Relaxed structures from a DFT study of these cases:
- HfCl4 adsorbed on a full inhibitor layer of (dimethylamino)trimethylsilane (bound by SiMe3(NMe2) → SiC3H9* + C2H6N*; 1.3 per nm²) on bare C54-TiSi2(001)
- the reaction [C2H6N]* + HfCl4 → Cl* + [C2H6N]HfCl3 at a full inhibitor layer of (dimethylamino)trimethylsilane (bound by SiMe3(NMe2) → SiC3H9* + C2H6N*; 1.3 per nm²) on bare C54-TiSi2(001)
- the reaction HfCl4 → HfCl4* (between the inhibitors) at a full inhibitor layer of (dimethylamino)trimethylsilane (bound by SiMe3(NMe2) → SiC3H9* + C2H6N*; 1.3 per nm²) on bare C54-TiSi2(001)
- the reaction HfCl4 → HfCl3* + Cl* at a full inhibitor layer of (dimethylamino)trimethylsilane (bound by SiMe3(NMe2) → SiC3H9* + C2H6N*; 1.3 per nm²) on bare C54-TiSi2(001)
- HfCl4 adsorbed on a full inhibitor layer of (dimethylamino)trimethylsilane (bound by SiMe3(NMe2) → SiC3H9* + C2H6N*; 1.3 per nm²), less one molecule per cell, on bare C54-TiSi2(001)

They can include metastable forms and reference structures, such as a clean host or a free molecule. Learned potentials proposed many of the starting structures, and made any amorphous part.

A slab (C10H30N2Si66Ti32), relaxed in r2SCAN+rVV10 with the first 48 atoms held:
140
Lattice="12.5473 0 0 -1.763 12.492 0 0 0 25" pbc="T T F"
Si 4.962 0.254 6
Ti 2.242 0.781 6
Si 12.07 1.307 6
Si 9.447 1.816 6
Ti 6.727 2.342 6
Si 4.008 2.869 6
Si 1.384 3.377 6
Ti 11.212 3.904 6
Si 8.493 4.43 6
Si 5.869 4.939 6
Ti 3.15 5.465 6
Si 0.43 5.992 6
Si 10.354 6.5 6
Ti 7.634 7.027 6
Si 4.915 7.553 6
Si 2.292 8.062 6
Ti -0.428 8.588 6
Si 9.4 9.115 6
Si 6.776 9.623 6
Ti 4.057 10.15 6
Si 1.338 10.676 6
Si -1.286 11.184 6
Ti 8.542 11.711 6
Si 5.822 12.238 6
Ti 0 0 8.127
Si 9.828 0.527 8.127
Si 7.204 1.035 8.127
Ti 4.485 1.562 8.127
Si 1.765 2.088 8.127
Si 11.689 2.596 8.127
Ti 8.97 3.123 8.127
Si 6.25 3.65 8.127
Si 3.627 4.158 8.127
Ti 0.907 4.684 8.127
Si 10.735 5.211 8.127
Si 8.112 5.719 8.127
Ti 5.392 6.246 8.127
Si 2.673 6.773 8.127
Si 0.049 7.281 8.127
Ti 9.877 7.808 8.127
Si 7.158 8.334 8.127
Si 4.534 8.842 8.127
Ti 1.815 9.369 8.127
Si -0.905 9.896 8.127
Si 9.019 10.404 8.127
Ti 6.299 10.931 8.127
Si 3.58 11.457 8.127
Si 0.956 11.965 8.127
Ti 6.263 0.009 10.238
Ti 2.699 3.123 10.22
Ti -0.876 6.221 10.219
Si 0.95 8.254 10.232
Si 7.184 12.047 10.227
Si 3.548 0.545 10.297
Si 0.925 1.053 10.263
Si 8.022 2.092 10.278
Si 5.428 2.549 10.294
Si -0.022 3.669 10.273
Si 9.9 4.143 10.26
Ti 7.169 4.701 10.297
Si 4.461 5.192 10.285
Si 1.866 5.679 10.319
Si 8.948 6.768 10.252
Si 6.325 7.276 10.287
Si 10.816 8.822 10.287
Si 5.356 9.956 10.265
Si 2.701 10.419 10.266
Si 9.851 11.46 10.282
Ti 10.774 1.571 10.382
Ti 3.63 7.786 10.367
Ti 8.085 9.351 10.396
Ti 0.013 10.96 10.381
Si 0.451 9.369 12.246
Si 7.726 3.354 12.347
Ti 9.398 5.461 12.342
Si 11.148 7.444 12.309
Ti 5.819 8.654 12.311
Si 3.074 9.259 12.336
Si 7.58 10.94 12.253
Si 11.47 0.106 12.399
Si 5.733 1.176 12.442
Si 3.159 1.893 12.352
Ti 0.499 2.386 12.369
Ti 5.004 3.857 12.392
Si 2.323 4.344 12.418
Si -0.467 4.928 12.385
Si 4.914 11.234 12.42
Ti 8.444 0.801 12.453
Si 6.651 6.128 12.462
Ti 1.348 6.98 12.48
Ti 10.253 10.076 12.453
Ti 2.171 11.665 12.494
Si 10.343 2.984 12.553
Si 4.099 6.401 12.569
Si 8.629 7.916 12.607
Si -0.318 12.473 12.623
N 9.135 8.899 14.177
N 0.587 11.924 14.206
H 7.241 9.874 14.345
H -0.439 10.068 14.351
H 9.264 0.186 14.694
H 3.171 1.333 14.713
H 7.951 1.422 14.747
H 0.991 6.169 14.652
H 10.862 7.764 14.705
H 1.234 7.955 14.694
Si 3.489 6.752 14.833
Si 10.233 2.519 14.861
C 8.052 9.492 14.975
C -0.017 10.848 14.995
C 8.948 1.146 15.133
C 1.607 6.988 15.066
C 2.79 0.433 15.196
C 9.995 8.233 15.172
H 12.162 1.002 15.339
H 8.674 4.412 15.338
H 4.035 9.166 15.274
H 3.389 4.32 15.388
H 0.098 2.698 15.494
H 10.363 4.881 15.605
H 5.406 8.108 15.635
H 8.42 10.336 15.571
H 0.728 10.364 15.638
H -0.822 11.24 15.634
C 11.839 1.982 15.697
C 9.635 4.075 15.738
H 5.006 4.98 15.694
H 9.439 7.459 15.717
C 4.319 8.203 15.705
H 7.63 8.747 15.662
H 3.593 0.011 15.811
C 3.933 5.185 15.779
H 1.965 0.723 15.858
H 10.351 8.97 15.902
H 1.374 6.981 16.135
H 8.782 0.935 16.195
H 11.721 1.928 16.785
H 9.512 3.909 16.813
H 3.694 5.288 16.842
H 4.061 8.213 16.77

A slab (C5Cl4H15HfNSi65Ti32), relaxed in r2SCAN+rVV10 with the first 48 atoms held:
123
Lattice="12.5473 0 0 -1.763 12.492 0 0 0 22.5" pbc="T T F"
Si 4.962 0.254 6
Ti 2.242 0.781 6
Si 12.07 1.307 6
Si 9.447 1.816 6
Ti 6.727 2.342 6
Si 4.008 2.869 6
Si 1.384 3.377 6
Ti 11.212 3.904 6
Si 8.493 4.43 6
Si 5.869 4.939 6
Ti 3.15 5.465 6
Si 0.43 5.992 6
Si 10.354 6.5 6
Ti 7.634 7.027 6
Si 4.915 7.553 6
Si 2.292 8.062 6
Ti -0.428 8.588 6
Si 9.4 9.115 6
Si 6.776 9.623 6
Ti 4.057 10.15 6
Si 1.338 10.676 6
Si -1.286 11.184 6
Ti 8.542 11.711 6
Si 5.822 12.238 6
Ti 0 0 8.127
Si 9.828 0.527 8.127
Si 7.204 1.035 8.127
Ti 4.485 1.562 8.127
Si 1.765 2.088 8.127
Si 11.689 2.596 8.127
Ti 8.97 3.123 8.127
Si 6.25 3.65 8.127
Si 3.627 4.158 8.127
Ti 0.907 4.684 8.127
Si 10.735 5.211 8.127
Si 8.112 5.719 8.127
Ti 5.392 6.246 8.127
Si 2.673 6.773 8.127
Si 0.049 7.281 8.127
Ti 9.877 7.808 8.127
Si 7.158 8.334 8.127
Si 4.534 8.842 8.127
Ti 1.815 9.369 8.127
Si -0.905 9.896 8.127
Si 9.019 10.404 8.127
Ti 6.299 10.931 8.127
Si 3.58 11.457 8.127
Si 0.956 11.965 8.127
Ti 2.703 3.113 10.245
Si 4.479 5.191 10.233
Ti -0.875 6.227 10.249
Si 7.203 11.983 10.207
Ti 6.283 0.015 10.282
Si 3.558 0.542 10.315
Si 0.931 1.017 10.299
Si 8.028 2.113 10.26
Si 5.393 2.616 10.25
Si 0.01 3.61 10.297
Si 9.924 4.143 10.261
Ti 7.196 4.69 10.318
Si 1.828 5.693 10.331
Si 8.948 6.785 10.255
Si 6.307 7.297 10.3
Ti 3.606 7.796 10.287
Si 10.814 8.856 10.255
Si 5.395 9.88 10.252
Si 2.706 10.459 10.255
Ti 0.04 10.92 10.285
Si 9.891 11.436 10.274
Ti 10.746 1.567 10.352
Si 0.899 8.359 10.357
Ti 8.105 9.338 10.382
Si 11.267 0.104 12.347
Ti 8.473 0.76 12.332
Si 5.773 1.475 12.328
Si -0.403 4.827 12.344
Ti 9.449 5.479 12.32
Si 4.072 6.312 12.294
Si 11.156 7.599 12.264
Si 2.989 9.193 12.255
Si 7.511 10.854 12.268
Si 4.976 11.062 12.294
Si 3.183 1.88 12.424
Si 7.765 3.287 12.399
Ti 4.97 3.921 12.392
Si 2.269 4.357 12.43
Si 6.709 6.145 12.41
Si -0.465 12.233 12.379
Ti 0.498 2.305 12.527
Ti 1.369 7.045 12.529
Ti 5.684 8.58 12.493
Ti 10.251 10.096 12.496
Ti 2.278 11.696 12.499
Si 10.284 2.929 12.569
Si 8.637 7.947 12.62
Si 0.407 9.654 12.578
N 9.119 8.882 14.186
H 7.305 9.998 14.421
H 0.778 3.032 14.677
H 10.827 7.687 14.68
Hf 2.015 9.37 14.671
H 0.447 1.263 14.84
Si 10.8 2.585 14.848
Cl 1.559 6.913 14.948
Cl 4.574 8.683 14.887
Cl 2.744 11.761 14.902
C 8.072 9.499 15.02
C 0.109 2.269 15.122
H 10.119 0.209 15.236
C 9.963 8.149 15.158
H 11.019 5.016 15.351
H 8.753 1.316 15.481
H 9.336 4.477 15.533
C 9.829 1.181 15.643
H 7.569 8.742 15.632
C 10.382 4.202 15.708
H 9.377 7.369 15.66
H 8.51 10.248 15.686
H 10.34 8.843 15.91
H 0.331 2.356 16.19
Cl 0.348 9.823 16.326
H 9.988 1.151 16.725
H 10.525 4.118 16.79

A slab (C5Cl4H15HfNSi65Ti32), relaxed in r2SCAN+rVV10 with the first 48 atoms held:
123
Lattice="12.5473 0 0 -1.763 12.492 0 0 0 22.5" pbc="T T F"
Si 4.962 0.254 6
Ti 2.242 0.781 6
Si 12.07 1.307 6
Si 9.447 1.816 6
Ti 6.727 2.342 6
Si 4.008 2.869 6
Si 1.384 3.377 6
Ti 11.212 3.904 6
Si 8.493 4.43 6
Si 5.869 4.939 6
Ti 3.15 5.465 6
Si 0.43 5.992 6
Si 10.354 6.5 6
Ti 7.634 7.027 6
Si 4.915 7.553 6
Si 2.292 8.062 6
Ti -0.428 8.588 6
Si 9.4 9.115 6
Si 6.776 9.623 6
Ti 4.057 10.15 6
Si 1.338 10.676 6
Si -1.286 11.184 6
Ti 8.542 11.711 6
Si 5.822 12.238 6
Ti 0 0 8.127
Si 9.828 0.527 8.127
Si 7.204 1.035 8.127
Ti 4.485 1.562 8.127
Si 1.765 2.088 8.127
Si 11.689 2.596 8.127
Ti 8.97 3.123 8.127
Si 6.25 3.65 8.127
Si 3.627 4.158 8.127
Ti 0.907 4.684 8.127
Si 10.735 5.211 8.127
Si 8.112 5.719 8.127
Ti 5.392 6.246 8.127
Si 2.673 6.773 8.127
Si 0.049 7.281 8.127
Ti 9.877 7.808 8.127
Si 7.158 8.334 8.127
Si 4.534 8.842 8.127
Ti 1.815 9.369 8.127
Si -0.905 9.896 8.127
Si 9.019 10.404 8.127
Ti 6.299 10.931 8.127
Si 3.58 11.457 8.127
Si 0.956 11.965 8.127
Si 5.392 2.618 10.249
Si 4.481 5.194 10.233
Ti -0.874 6.228 10.246
Si 7.206 11.98 10.209
Ti 6.286 0.015 10.288
Si 3.558 0.533 10.309
Si 0.923 1.011 10.304
Ti 10.751 1.562 10.34
Si 8.033 2.114 10.263
Ti 2.701 3.115 10.251
Si 0.01 3.615 10.293
Si 9.921 4.141 10.257
Ti 7.198 4.686 10.32
Si 1.825 5.704 10.325
Si 8.953 6.78 10.255
Si 6.312 7.293 10.301
Ti 3.609 7.796 10.289
Si 10.816 8.857 10.258
Si 5.397 9.876 10.253
Si 2.71 10.456 10.255
Ti 0.04 10.919 10.284
Si 9.887 11.433 10.275
Si 0.897 8.361 10.358
Ti 8.107 9.337 10.383
Si 11.274 0.116 12.347
Ti 8.479 0.761 12.33
Si 5.779 1.487 12.327
Si -0.418 4.831 12.346
Ti 9.459 5.473 12.322
Si 4.076 6.314 12.296
Si 11.156 7.592 12.265
Si 2.981 9.189 12.256
Si 7.526 10.857 12.272
Si 4.989 11.057 12.295
Si 3.175 1.848 12.408
Si 7.77 3.285 12.406
Ti 4.957 3.918 12.393
Si 2.244 4.397 12.419
Si 6.712 6.133 12.413
Si -0.463 12.227 12.387
Ti 0.454 2.291 12.518
Si 10.328 2.927 12.534
Ti 1.361 7.046 12.53
Ti 5.687 8.576 12.495
Ti 10.248 10.094 12.5
Ti 2.288 11.696 12.499
Si 8.636 7.943 12.619
Si 0.406 9.67 12.586
N 9.12 8.872 14.187
H 7.307 9.99 14.428
H 1.158 2.066 14.469
H 10.831 7.678 14.676
Hf 2.011 9.373 14.674
Si 11.008 2.517 14.787
Cl 4.578 8.675 14.874
Cl 2.758 11.76 14.901
Cl 1.546 6.92 14.954
C 8.069 9.48 15.024
H 10.372 0.13 15.207
C 0.319 2.23 15.181
C 9.966 8.136 15.156
H 11.125 4.956 15.31
H 8.974 1.207 15.396
H 9.48 4.325 15.55
C 10.05 1.103 15.582
H 7.562 8.716 15.623
C 10.545 4.106 15.68
H 9.382 7.352 15.654
H 8.506 10.218 15.703
H 0.37 1.333 15.804
H 0.662 3.087 15.766
H 10.341 8.827 15.912
Cl 0.354 9.836 16.339
H 10.185 1.108 16.668
H 10.736 4.014 16.753

A slab (C5H15NSi65Ti32), relaxed in r2SCAN+rVV10 with the first 48 atoms held:
118
Lattice="12.5473 0 0 -1.763 12.492 0 0 0 25" pbc="T T F"
Si 4.962 0.254 6
Ti 2.242 0.781 6
Si 12.07 1.307 6
Si 9.447 1.816 6
Ti 6.727 2.342 6
Si 4.008 2.869 6
Si 1.384 3.377 6
Ti 11.212 3.904 6
Si 8.493 4.43 6
Si 5.869 4.939 6
Ti 3.15 5.465 6
Si 0.43 5.992 6
Si 10.354 6.5 6
Ti 7.634 7.027 6
Si 4.915 7.553 6
Si 2.292 8.062 6
Ti -0.428 8.588 6
Si 9.4 9.115 6
Si 6.776 9.623 6
Ti 4.057 10.15 6
Si 1.338 10.676 6
Si -1.286 11.184 6
Ti 8.542 11.711 6
Si 5.822 12.238 6
Ti 0 0 8.127
Si 9.828 0.527 8.127
Si 7.204 1.035 8.127
Ti 4.485 1.562 8.127
Si 1.765 2.088 8.127
Si 11.689 2.596 8.127
Ti 8.97 3.123 8.127
Si 6.25 3.65 8.127
Si 3.627 4.158 8.127
Ti 0.907 4.684 8.127
Si 10.735 5.211 8.127
Si 8.112 5.719 8.127
Ti 5.392 6.246 8.127
Si 2.673 6.773 8.127
Si 0.049 7.281 8.127
Ti 9.877 7.808 8.127
Si 7.158 8.334 8.127
Si 4.534 8.842 8.127
Ti 1.815 9.369 8.127
Si -0.905 9.896 8.127
Si 9.019 10.404 8.127
Ti 6.299 10.931 8.127
Si 3.58 11.457 8.127
Si 0.956 11.965 8.127
Ti 6.26 0.004 10.246
Ti -0.861 6.227 10.222
Si 7.203 12.011 10.214
Si 3.531 0.569 10.289
Si 0.923 1.051 10.292
Si 8.017 2.09 10.265
Si 5.427 2.559 10.288
Ti 2.706 3.117 10.251
Si -0.017 3.652 10.329
Si 9.932 4.143 10.264
Ti 7.194 4.683 10.333
Si 4.483 5.175 10.259
Si 1.859 5.663 10.297
Si 8.962 6.768 10.259
Si 6.31 7.283 10.27
Si 0.902 8.325 10.281
Si 10.833 8.814 10.301
Si 5.346 9.958 10.266
Si 2.72 10.444 10.257
Ti 0.034 10.922 10.295
Si 9.879 11.437 10.271
Ti 10.757 1.575 10.357
Ti 3.613 7.809 10.353
Ti 8.092 9.341 10.388
Si 11.248 0.085 12.348
Ti 9.418 5.458 12.345
Si 11.217 7.433 12.345
Ti 5.747 8.622 12.321
Si 7.45 10.853 12.253
Ti 8.478 0.768 12.385
Si 5.794 1.208 12.434
Si 3.199 1.928 12.441
Si 7.763 3.279 12.391
Ti 5.035 3.869 12.395
Si 2.29 4.363 12.45
Si -0.449 5.012 12.418
Si 6.722 6.204 12.441
Si 4.16 6.284 12.39
Ti 1.425 6.994 12.389
Si 3.026 9.32 12.382
Si 0.452 9.482 12.411
Ti 2.167 11.749 12.406
Si -0.509 12.279 12.384
Ti 0.493 2.338 12.508
Si 10.272 2.93 12.55
Ti 10.277 10.117 12.482
Si 4.874 11.249 12.456
Si 8.687 7.94 12.603
N 9.108 8.902 14.182
H 7.183 9.819 14.333
H 0.431 1.368 14.741
H 10.895 7.869 14.719
Si 10.728 2.568 14.837
H 0.659 3.156 14.756
C 7.971 9.402 14.97
C 0.042 2.321 15.132
H 10.19 0.155 15.236
C 10.001 8.286 15.181
H 8.735 1.159 15.382
H 10.756 5.003 15.353
C 9.809 1.11 15.605
H 9.144 4.312 15.621
H 7.535 8.592 15.569
H 8.286 10.201 15.648
C 10.217 4.134 15.743
H 9.488 7.482 15.725
H 10.312 9.045 15.906
H 0.262 2.292 16.203
H 9.904 1.115 16.696
H 10.426 4.059 16.815
